Relaxed structures: P-3m1 HfS2(0001) on R-3m Bi2Te2Se(0001)

4 cells of HfS2(0001) on 3 of Bi2Te2Se(0001), with [2-1-10] along [10-10]; the film is strained by +2.7% and +2.7% in the plane and −1.7% along its normal. The learned potential PET-MAD placed the film on the substrate, for up to three pairs of terminations. DFT then relaxed up to 6 Å on each side of the interface, with the rest of the substrate held and the rest of the film rigid, and the same atoms of each slab alone.

The interface (18 Bi, 16 Hf, 32 S, 9 Se and 18 Te atoms), relaxed in r2SCAN+rVV10:
93
Lattice="0 7.4588 0 -6.4595 -3.7294 0 0 0 64.8" pbc="T T F"
Te -6.451 -3.725 6.747
Te -4.298 0.005 6.747
Te -2.145 3.734 6.747
Bi -4.3 -2.481 8.502
Bi -6.453 1.248 8.502
Bi -2.147 1.248 8.502
Se -6.455 -1.24 10.353
Se -2.148 -1.24 10.353
Se -4.302 2.49 10.353
Bi -4.306 0 12.19
Bi 0 0 12.19
Bi -2.153 3.729 12.19
Te -4.306 -2.486 13.948
Te -2.153 1.243 13.948
Te 0 4.973 13.948
Te -2.153 -1.243 17.053
Te -4.306 2.486 17.053
Te 0 2.486 17.053
Bi -4.306 0 18.811
Bi 0 0 18.811
Bi -2.153 3.729 18.811
Se -4.306 -2.486 20.658
Se -2.153 1.243 20.658
Se 0 4.973 20.658
Bi -2.153 -1.243 22.505
Bi -4.306 2.486 22.505
Bi 0 2.486 22.505
Te -4.306 0 24.263
Te 0 0 24.263
Te -2.153 3.729 24.263
Te -4.306 -2.486 27.368
Te -2.153 1.243 27.368
Te 0 4.972 27.368
Bi -2.153 -1.243 29.126
Bi -4.306 2.486 29.126
Bi 0 2.486 29.126
Se -4.306 -0.004 30.965
Se -0.001 0 30.972
Se -2.159 3.728 30.964
Bi -4.313 -2.49 32.811
Bi -2.157 1.243 32.807
Bi -0.003 4.967 32.803
Te -2.141 6.218 34.547
Te -4.324 2.484 34.555
Te -0.005 2.476 34.558
S -6.347 -3.567 37.933
S -6.343 0.175 37.949
S -3.13 -1.702 37.96
S -3.113 2.022 37.953
Hf -4.195 0.165 39.348
Hf -0.962 2.028 39.336
Hf -4.197 3.892 39.34
Hf -0.965 5.76 39.338
S -5.276 -1.703 40.735
S -2.036 0.166 40.733
S -5.275 2.033 40.736
S -2.04 3.893 40.727
S -6.349 -3.565 43.748
S -3.119 -1.7 43.748
S -6.349 0.165 43.748
S -3.119 2.029 43.748
Hf -4.196 0.166 45.137
Hf -0.967 2.03 45.137
Hf -4.196 3.895 45.137
Hf -0.967 5.76 45.137
S -5.275 -1.699 46.526
S -2.045 0.166 46.526
S -5.275 2.031 46.526
S -2.045 3.895 46.526
S -6.349 -3.565 49.531
S -3.119 -1.7 49.531
S -6.349 0.165 49.531
S -3.119 2.029 49.531
Hf -4.196 0.166 50.92
Hf -0.967 2.03 50.92
Hf -4.196 3.895 50.92
Hf -0.967 5.76 50.92
S -5.275 -1.699 52.309
S -2.045 0.166 52.309
S -5.275 2.031 52.309
S -2.045 3.895 52.309
S -6.349 -3.56 55.318
S -3.119 -1.695 55.318
S -6.349 0.169 55.318
S -3.119 2.034 55.318
Hf -4.198 0.165 56.705
Hf -0.969 2.03 56.705
Hf -4.198 3.894 56.705
Hf -0.969 5.759 56.705
S -5.273 -1.694 58.092
S -2.043 0.17 58.092
S -5.273 2.035 58.092
S -2.043 3.9 58.092

The strained slab of P-3m1 HfS2(0001) alone (16 Hf and 32 S atoms), relaxed in r2SCAN+rVV10:
48
Lattice="0 7.4588 0 -6.4595 -3.7294 0 0 0 33.6" pbc="T T F"
S -6.353 -3.569 6.744
S -3.122 -1.704 6.744
S -6.353 0.161 6.743
S -3.123 2.026 6.743
Hf -4.196 0.158 8.13
Hf -0.969 2.021 8.13
Hf -4.199 3.891 8.132
Hf -0.967 5.75 8.135
S -5.277 -1.703 9.518
S -2.047 0.162 9.518
S -5.276 2.026 9.518
S -2.047 3.89 9.519
S -6.351 -3.565 12.513
S -3.122 -1.7 12.513
S -6.351 0.165 12.513
S -3.122 2.029 12.513
Hf -4.199 0.166 13.902
Hf -0.969 2.031 13.902
Hf -4.199 3.895 13.902
Hf -0.969 5.76 13.902
S -5.277 -1.699 15.291
S -2.047 0.166 15.291
S -5.277 2.031 15.291
S -2.047 3.895 15.291
S -6.351 -3.565 18.296
S -3.122 -1.7 18.296
S -6.351 0.165 18.296
S -3.122 2.029 18.296
Hf -4.199 0.166 19.685
Hf -0.969 2.031 19.685
Hf -4.199 3.895 19.685
Hf -0.969 5.76 19.685
S -5.277 -1.699 21.074
S -2.047 0.166 21.074
S -5.277 2.031 21.074
S -2.047 3.895 21.074
S -6.351 -3.56 24.083
S -3.122 -1.695 24.083
S -6.351 0.169 24.083
S -3.122 2.034 24.083
Hf -4.201 0.165 25.47
Hf -0.971 2.03 25.47
Hf -4.201 3.894 25.47
Hf -0.971 5.759 25.47
S -5.275 -1.694 26.857
S -2.045 0.17 26.857
S -5.275 2.035 26.857
S -2.045 3.9 26.857
